Relaxed structures from a DFT study of the aqueous cleavage of the Ta-O bond of TaO(OH)2-OTaO(OH)2 (a cluster model of Ta2O5) by HBr; 3 further explicit waters, its parts already together

They can include metastable forms and fragments. Learned potentials proposed many of the starting structures.

The reactants' complex (1 Br, 11 H, 10 O and 2 Ta atoms, singlet), relaxed in B3LYP-D4 in a continuum of water:
24
pbc="F F F"
O 1.515 -0.332 -1.453
Ta 1.113 1.412 -0.049
O 0.423 2.373 -1.537
O 0.93 2.747 1.321
O -0.484 0.416 0.335
Ta -1.205 -1.404 0.384
O 0.007 -1.778 1.906
O -0.417 -2.22 -0.977
O -2.646 -2.581 0.955
Br -2.57 2.024 -2.666
O 1.941 -0.02 1.475
O -2.869 -0.352 -0.581
O 2.988 1.723 -0.374
H -0.499 2.294 -1.9
H 0.083 2.962 1.742
H 3.78 1.167 -0.401
H -3.374 -2.338 1.547
H 2.831 -0.383 1.344
H 0.205 -2.692 2.162
H 1.334 -0.774 1.731
H -3.655 -0.855 -0.851
H -2.747 0.405 -1.229
H 0.898 -1.11 -1.402
H 2.419 -0.684 -1.481

The products' complex (1 Br, 11 H, 10 O and 2 Ta atoms, singlet), relaxed in B3LYP-D4 in a continuum of water:
24
pbc="F F F"
O -2.301 -1.869 -2.151
Ta -0.801 -1.823 -0.936
O -0.128 0.066 -1.945
O -1.135 -3.469 0.013
O -1.558 -0.606 0.285
Ta 0.649 2.349 1.137
O -1.146 1.626 1.651
O 0.91 2.064 -0.593
O 1.367 0.629 1.81
Br -0.744 4.637 0.988
O 0.496 -2.616 -2.134
O 2.136 3.431 1.754
O 1.024 -1.469 0.281
H 0.439 -0.041 -2.724
H -1.682 -3.514 0.813
H 1.143 -0.668 0.881
H 1.302 0.42 2.756
H 0.251 0.833 -1.415
H -1.923 2.202 1.682
H 1.373 -2.334 -2.432
H 2.155 4 2.538
H -1.422 0.232 0.809
H -2.296 -2.396 -2.965
H 1.89 -1.683 -0.1

An intermediate (1 Br, 11 H, 10 O and 2 Ta atoms, singlet), relaxed in B3LYP-D4 in a continuum of water:
24
pbc="F F F"
O -3.054 1.265 -0.322
Ta -1.735 -0.003 -0.918
O -0.07 -1.37 -1.677
O -1.489 0.755 -2.694
O -0.214 0.937 -0.102
Ta 1.503 1.003 0.743
O 0.693 -0.783 1.788
O 2.157 2.637 -0.004
O 3.028 0.596 1.855
Br 0.369 2.343 2.787
O -1.591 -1.169 0.74
O 2.104 -0.241 -0.68
O -2.984 -1.351 -1.586
H -0.15 -2.289 -1.374
H -0.961 0.384 -3.415
H -3.244 -2.19 -1.18
H 3.28 -0.081 2.497
H -1.966 -2.061 0.768
H 0.736 -0.862 2.753
H 2.901 3.179 0.299
H 0.826 -1.05 -1.361
H 2.956 -0.692 -0.576
H -0.253 -1.02 1.477
H -2.841 2.063 0.185

An intermediate (1 Br, 11 H, 10 O and 2 Ta atoms, singlet), relaxed in B3LYP-D4 in a continuum of water:
24
pbc="F F F"
O -1.374 -1.482 -2.05
Ta -0.114 -1.955 -0.641
O 1.374 -0.832 -1.916
O -1.386 -2.903 0.446
O -0.626 0.037 0.053
Ta 0.54 1.76 0.486
O 1.398 0.682 1.899
O 1.777 1.502 -0.762
O -1.159 1.946 2.145
Br -1.334 2.868 -1.098
O 0.629 -3.506 -1.512
O 1.016 3.529 1.111
O 1.228 -1.761 0.719
H 1.094 -0.689 -2.834
H -2.272 -3.14 0.128
H -1.803 1.22 2.199
H -1.675 2.765 2.221
H 1.609 0.073 -1.547
H 0.972 0.65 2.771
H 1.354 -3.527 -2.155
H 0.501 4.064 1.734
H -1.516 0.274 -0.251
H -1.657 -0.623 -2.393
H 1.425 -0.951 1.247

A reactant or product on its own (1 Br, 2 H, 3 O and 1 Ta atoms, singlet), relaxed in B3LYP-D4 in a continuum of water:
7
pbc="F F F"
O 0.703 0.85 -1.435
Ta 0.206 -0.133 -0.085
O -1.581 -0.728 -0.362
O 0.295 0.903 1.511
Br 1.804 -2.08 -0.02
H -2.088 -0.612 -1.183
H 0.661 1.801 1.574
